Relaxed surfaces of CuSeO3 (Pnma)

Miller indices refer to the conventional cell with roughly a = 6.0 Å, b = 7.3 Å, c = 5.3 Å. A slab's termination, or an adsorbate's site, needn't be the most stable one. Unless it was free, the lattice is the bulk crystal's, which may come from another functional.

A (001) slab with H added as an adsorbate (8 Cu, 1 H, 24 O and 8 Se atoms, net moment 7 μB), relaxed in r2SCAN with the first 20 atoms held:
41
Lattice="6.0725 0 0 0 7.2403 0 0 0 25.7469" pbc="T T F"
O 3.364 5.43 6.84
O 1.469 0.472 7.107
O 1.469 3.148 7.107
Se 5.087 5.43 7.094
Se 0.508 1.81 7.502
Cu 3.15 0.055 7.801
Cu 3.15 3.565 7.801
O 5.011 4.089 8.148
O 5.011 6.772 8.148
O 3.565 1.81 8.59
O 0.543 1.81 9.275
O 1.966 4.12 9.824
O 1.966 6.74 9.824
Cu 0.147 3.642 10.169
Cu 0.147 7.219 10.169
Se 3.482 1.81 10.355
Se 2.929 5.43 10.362
O 4.472 0.492 10.754
O 4.472 3.128 10.754
O 5.812 5.43 11.14
O 2.781 5.425 12.111
O 1.466 0.463 12.518
O 1.452 3.121 12.481
Se 0.475 1.792 12.883
Se 5.983 5.432 12.885
Cu 3.199 3.666 13.029
Cu 3.222 7.208 13.041
O 5.01 4.126 13.428
O 5.019 6.742 13.449
O 3.549 1.868 14.028
O 0.541 1.783 14.631
O 1.96 4.017 15.206
Cu 0.192 0.038 15.413
Cu 0.035 3.545 15.395
O 2.224 6.664 15.413
Se 3.385 1.985 15.739
H 3.854 7.054 15.98
O 4.471 0.547 16.2
O 4.447 3.15 16.247
O 0.209 5.45 16.288
Se 1.935 5.279 16.354

A (001) slab with H added as an adsorbate (8 Cu, 1 H, 24 O and 8 Se atoms, net moment 7 μB), relaxed in r2SCAN with the first 20 atoms held:
41
Lattice="6.0725 0 0 0 7.2403 0 0 0 25.7469" pbc="T T F"
O 3.364 5.43 6.84
O 1.469 0.472 7.107
O 1.469 3.148 7.107
Se 5.087 5.43 7.094
Se 0.508 1.81 7.502
Cu 3.15 0.055 7.801
Cu 3.15 3.565 7.801
O 5.011 4.089 8.148
O 5.011 6.772 8.148
O 3.565 1.81 8.59
O 0.543 1.81 9.275
O 1.966 4.12 9.824
O 1.966 6.74 9.824
Cu 0.147 3.642 10.169
Cu 0.147 7.219 10.169
Se 3.482 1.81 10.355
Se 2.929 5.43 10.362
O 4.472 0.492 10.754
O 4.472 3.128 10.754
O 5.812 5.43 11.14
O 2.778 5.427 12.109
O 1.465 0.487 12.497
O 1.465 3.133 12.491
Se 0.476 1.811 12.885
Se 5.985 5.425 12.883
Cu 3.207 3.676 13.042
Cu 3.19 7.168 13.097
O 5.017 4.12 13.437
O 5.015 6.732 13.455
O 3.595 1.823 14.088
O 0.533 1.797 14.635
O 2.119 6.724 15.104
O 2.057 4.028 15.158
Cu 0.146 7.234 15.343
Cu 0.107 3.562 15.441
Se 3.403 1.979 15.763
Se 2.105 5.41 16.175
O 4.493 0.471 16.286
O 4.496 3.118 16.299
O 0.365 5.432 16.336
H 4.747 0.7 17.191

A (001) slab (8 Cu, 24 O and 8 Se atoms, net moment 8 μB), relaxed in r2SCAN with the first 20 atoms held:
40
Lattice="6.0725 0 0 0 7.2403 0 0 0 25.7469" pbc="T T F"
O 3.364 5.43 6.84
O 1.469 0.472 7.107
O 1.469 3.148 7.107
Se 5.087 5.43 7.094
Se 0.508 1.81 7.502
Cu 3.15 0.055 7.801
Cu 3.15 3.565 7.801
O 5.011 4.089 8.148
O 5.011 6.772 8.148
O 3.565 1.81 8.59
O 0.543 1.81 9.275
O 1.966 4.12 9.824
O 1.966 6.74 9.824
Cu 0.147 3.642 10.169
Cu 0.147 7.219 10.169
Se 3.482 1.81 10.355
Se 2.929 5.43 10.362
O 4.472 0.492 10.754
O 4.472 3.128 10.754
O 5.812 5.43 11.14
O 2.777 5.43 12.108
O 1.437 0.494 12.491
O 1.436 3.129 12.492
Se 0.447 1.811 12.889
Se 5.965 5.431 12.886
Cu 3.184 3.642 13.079
Cu 3.183 7.218 13.078
O 5.003 4.12 13.424
O 5.001 6.741 13.424
O 3.58 1.812 13.972
O 0.527 1.811 14.654
O 1.976 4.087 15.096
O 1.974 6.771 15.092
Cu 0.113 0.056 15.444
Cu 0.113 3.566 15.446
Se 3.546 1.811 15.743
O 4.508 0.474 16.141
O 4.505 3.15 16.142
Se 2.052 5.43 16.146
O 0.329 5.431 16.404
